Relaxed point defects in Co6Si2B (P-62m)

Each is one defect in a periodic cell, named by the atoms that it adds and removes. Nearby atoms may have rearranged, and its site needn't be the most stable one. Unless it was free, the lattice is the bulk crystal's, which may come from another functional.

As in place of one Co atom (AsB12Co71Si24, net moment 3.5 μB), relaxed in r2SCAN:
108
Lattice="-3.0642 5.3074 -8.1163 0 0 16.2327 9.4402 5.4503 0" pbc="T T T"
B -2.894 5.013 -6.68
Co -1.497 5.302 -5.361
Co 2.432 6.688 -5.405
Co 5.597 9.398 -5.361
Co 0.782 5.426 -4.059
Co 4.35 7.487 -4.059
Co -1.807 3.13 -4.04
B -3.026 5.241 -4.037
Si 0.09 3.66 -2.697
Co 2.429 4.062 -2.695
Co -1.536 5.292 -2.687
Co 4.708 5.378 -2.695
Co 2.431 6.69 -2.743
Si 6.226 7.203 -2.697
Co 5.625 9.426 -2.687
B -3.061 5.301 -1.352
B 3.19 5.375 -1.356
Co 0.8 5.495 -1.365
Co 4.281 7.505 -1.365
Co 1.087 2.12 -1.32
Co -1.775 3.075 -1.32
Co 7.06 5.569 -1.32
As -0.713 1.234 0
Si 3.019 1.823 0
Si 6.352 3.747 0
Si 0.133 3.79 0
Co 2.442 4.069 0
Co -1.558 5.293 0
Co 4.695 5.37 0
Co 2.424 6.701 0
Si 6.091 7.23 0
Co 5.636 9.446 0
Co 1.087 2.12 1.32
Co -1.775 3.075 1.32
Co 4.438 3.214 1.344
Co 7.06 5.569 1.32
B -3.061 5.301 1.352
B 3.19 5.375 1.356
Co 0.8 5.495 1.365
Co 4.281 7.505 1.365
Si 3.041 1.828 2.681
Si 0.09 3.66 2.697
Si 6.337 3.731 2.681
Co 2.429 4.062 2.695
Co -1.536 5.292 2.687
Co 4.708 5.378 2.695
Co 2.431 6.69 2.743
Si 6.226 7.203 2.697
Co 5.625 9.426 2.687
Co -0.718 1.244 2.755
Co 1.174 2.116 4.048
Co -1.807 3.13 4.04
Co 4.429 3.23 4.035
B -3.026 5.241 4.037
Co 7.021 5.492 4.048
B 3.207 5.347 4.058
Co 0.782 5.426 4.059
Co 4.35 7.487 4.059
Co -0.747 1.294 5.385
Si 3.051 1.838 5.387
Si 0.094 3.638 5.406
Si 6.323 3.727 5.387
Co 2.433 4.064 5.411
Co -1.497 5.302 5.361
Co 4.704 5.375 5.411
Co 2.432 6.688 5.405
Si 6.243 7.188 5.406
Co 5.597 9.398 5.361
B -2.894 5.013 6.68
Co 1.162 2.104 6.759
Co -1.803 3.122 6.75
Co 4.437 3.215 6.752
Co 0.788 5.43 6.767
B 3.199 5.361 6.762
Co 7.037 5.496 6.759
Co 4.343 7.483 6.767
Co -0.757 1.311 8.116
Si 3.036 1.843 8.116
Si 0.099 3.638 8.116
Si 6.326 3.743 8.116
Co 2.438 4.067 8.116
Co -1.517 5.254 8.116
Co 4.7 5.372 8.116
Co 2.43 6.692 8.116
Si 6.24 7.184 8.116
Co 5.648 9.391 8.116
Co 1.162 2.104 9.473
Co -1.803 3.122 9.482
Co 4.437 3.215 9.481
Co 0.788 5.43 9.465
B 3.199 5.361 9.471
Co 7.037 5.496 9.473
Co 4.343 7.483 9.465
Co -0.747 1.294 10.848
Si 3.051 1.838 10.846
Si 0.094 3.638 10.827
Si 6.323 3.727 10.846
Co 2.433 4.064 10.822
Co 4.704 5.375 10.822
Si 6.243 7.188 10.827
Co 1.174 2.116 12.185
Co 4.429 3.23 12.198
B 3.207 5.347 12.175
Co 7.021 5.492 12.185
Co -0.718 1.244 13.477
Si 3.041 1.828 13.552
Si 6.337 3.731 13.552
Co 4.438 3.214 14.889

As in place of one Si atom (AsB12Co72Si23, net moment 0.1 μB), relaxed in r2SCAN:
108
Lattice="-3.0642 5.3074 -8.1163 0 0 16.2327 9.4402 5.4503 0" pbc="T T T"
B -3.004 5.277 -6.761
Co -1.512 5.238 -5.41
Co 2.402 6.659 -5.416
Si 0.085 7.072 -5.415
Co 5.585 9.481 -5.411
B -3.007 5.283 -4.059
Co 0.786 5.315 -4.066
Co 4.217 7.531 -4.06
Co 7.548 8.554 -4.063
Si 0.087 3.533 -2.777
Co 2.47 4.004 -2.712
Co -1.513 5.237 -2.708
Co 4.687 5.425 -2.709
Co 2.401 6.66 -2.707
Si 0.085 7.076 -2.702
Si 6.13 7.258 -2.71
Co 5.58 9.48 -2.71
Co 1.281 2.038 -1.368
B -3.013 5.28 -1.356
Co 0.786 5.308 -1.37
B 3.183 5.322 -1.356
Co 7.061 5.636 -1.356
Co 4.213 7.529 -1.352
Co 7.533 8.551 -1.373
Co -0.716 1.296 0
As 0.089 3.534 0
Si 6.337 3.838 0
Co 2.499 4.007 0
Co -1.529 5.253 0
Co 4.689 5.425 0
Co 2.395 6.657 0
Si 0.081 7.079 0
Si 6.133 7.257 0
Co 5.579 9.477 0
Co 1.281 2.038 1.368
Co 4.505 3.252 1.353
B -3.013 5.28 1.356
Co 0.786 5.308 1.37
B 3.183 5.322 1.356
Co 7.061 5.636 1.356
Co 4.213 7.529 1.352
Co 7.533 8.551 1.373
Co -0.711 1.323 2.709
Si 6.335 3.838 2.706
Co 2.47 4.004 2.712
Co -1.513 5.237 2.708
Co 4.687 5.425 2.709
Co 2.401 6.66 2.707
Si 0.085 7.076 2.702
Si 6.13 7.258 2.71
Co 5.58 9.48 2.71
Si 0.087 3.533 2.777
Co 1.283 2.031 4.065
Co 4.501 3.251 4.058
B -3.007 5.283 4.059
Co 0.786 5.315 4.066
B 3.18 5.322 4.062
Co 7.062 5.636 4.058
Co 4.217 7.531 4.06
Co 7.548 8.554 4.063
Co -0.712 1.321 5.411
Si 0.091 3.535 5.413
Si 6.335 3.837 5.41
Co 2.471 4.006 5.412
Co -1.512 5.238 5.41
Co 4.689 5.426 5.411
Co 2.402 6.659 5.416
Si 0.085 7.072 5.415
Si 6.136 7.259 5.417
Co 5.585 9.481 5.411
Co 1.274 2.043 6.763
Co 4.503 3.256 6.765
B -3.004 5.277 6.761
Co 0.783 5.298 6.765
B 3.182 5.317 6.765
Co 7.064 5.634 6.764
Co 4.219 7.532 6.764
Co 7.564 8.557 6.764
Co -0.711 1.319 8.116
Si 0.091 3.534 8.116
Si 6.335 3.838 8.116
Co 2.471 4.005 8.116
Co -1.51 5.241 8.116
Co 4.691 5.428 8.116
Co 2.404 6.656 8.116
Si 0.092 7.067 8.116
Si 6.14 7.262 8.116
Co 5.583 9.48 8.116
Co 1.274 2.043 9.47
Co 4.503 3.256 9.468
Co 0.783 5.298 9.468
B 3.182 5.317 9.468
Co 7.064 5.634 9.469
Co 4.219 7.532 9.468
Co 7.564 8.557 9.469
Co -0.712 1.321 10.822
Si 0.091 3.535 10.82
Si 6.335 3.837 10.822
Co 2.471 4.006 10.821
Co 4.689 5.426 10.822
Si 6.136 7.259 10.816
Co 1.283 2.031 12.167
Co 4.501 3.251 12.175
B 3.18 5.322 12.171
Co 7.062 5.636 12.174
Co -0.711 1.323 13.524
Si 6.335 3.838 13.527
Co 4.505 3.252 14.879

As in place of one B atom (AsB11Co72Si24, net moment 1.7 μB), relaxed in r2SCAN:
108
Lattice="-3.0642 5.3074 -8.1163 0 0 16.2327 9.4402 5.4503 0" pbc="T T T"
As -3.058 5.297 -6.764
Co 2.433 6.686 -5.425
Co -1.444 5.297 -5.22
Co 5.575 9.349 -5.22
Co -1.804 3.125 -4.04
B -3.053 5.287 -3.994
Co 0.814 5.423 -4.039
Co 4.337 7.457 -4.039
Si 0.089 3.64 -2.711
Co 2.449 4.06 -2.704
Co -1.531 5.31 -2.684
Co 4.7 5.36 -2.704
Co 2.432 6.687 -2.686
Si 6.244 7.193 -2.711
Co 5.607 9.431 -2.684
Co 1.211 2.134 -1.385
Co -1.855 3.214 -1.369
Co 6.986 5.469 -1.385
B -3.052 5.287 -1.337
Co 0.785 5.402 -1.344
B 3.202 5.355 -1.344
Co 4.369 7.472 -1.344
Co -0.814 1.41 -0.191
Si 3.072 1.822 -0.005
Si 0.085 3.632 -0.008
Si 6.326 3.701 -0.005
Co 2.442 4.057 0.004
Co -1.538 5.304 0.008
Co 4.706 5.364 0.004
Co 2.433 6.686 0.013
Si 6.253 7.192 -0.008
Co 5.616 9.435 0.008
Co 1.179 2.11 1.353
Co -1.819 3.151 1.353
Co 4.435 3.218 1.353
B -3.042 5.269 1.353
Co 0.778 5.402 1.353
B 3.202 5.354 1.353
Co 7.023 5.484 1.353
Co 4.373 7.477 1.353
Si 3.072 1.822 2.71
Si 0.085 3.632 2.714
Si 6.326 3.701 2.71
Co 2.442 4.057 2.701
Co -1.538 5.304 2.698
Co 4.706 5.364 2.701
Co 2.433 6.686 2.693
Si 6.253 7.192 2.714
Co 5.616 9.435 2.698
Co -0.814 1.41 2.897
B -3.052 5.287 4.043
Co 0.785 5.402 4.05
B 3.202 5.355 4.05
Co 4.369 7.472 4.05
Co 1.211 2.134 4.091
Co -1.855 3.214 4.074
Co 4.437 3.215 4.062
Co 6.986 5.469 4.091
Co -0.76 1.317 5.42
Si 3.079 1.82 5.434
Si 0.089 3.64 5.416
Si 6.325 3.694 5.434
Co 2.449 4.06 5.41
Co -1.531 5.31 5.389
Co 4.7 5.36 5.41
Co 2.432 6.687 5.392
Si 6.244 7.193 5.416
Co 5.607 9.431 5.389
Co -1.804 3.125 6.746
B -3.053 5.287 6.699
Co 0.814 5.423 6.745
Co 4.337 7.457 6.745
Co 1.181 2.102 6.772
Co 4.433 3.222 6.779
B 3.195 5.366 6.764
Co 7.029 5.478 6.772
Co -1.444 5.297 7.926
Co 5.575 9.349 7.926
Co -0.751 1.3 8.133
Si 3.069 1.812 8.123
Si 0.098 3.625 8.106
Si 6.337 3.698 8.123
Co 2.44 4.059 8.116
Co 4.705 5.367 8.116
Co 2.433 6.686 8.131
Si 6.252 7.178 8.106
Co 1.181 2.11 9.469
Co -1.81 3.135 9.469
Co 4.43 3.227 9.469
B 3.205 5.349 9.469
Co 0.774 5.408 9.469
Co 7.022 5.482 9.469
Co 4.37 7.484 9.469
Co -0.751 1.3 10.805
Si 3.069 1.812 10.815
Si 0.098 3.625 10.833
Si 6.337 3.698 10.815
Co 2.44 4.059 10.822
Co 4.705 5.367 10.822
Si 6.252 7.178 10.833
Co 1.181 2.102 12.166
Co 4.433 3.222 12.159
B 3.195 5.366 12.174
Co 7.029 5.478 12.166
Co -0.76 1.317 13.518
Si 3.079 1.82 13.504
Si 6.325 3.694 13.504
Co 4.437 3.215 14.876
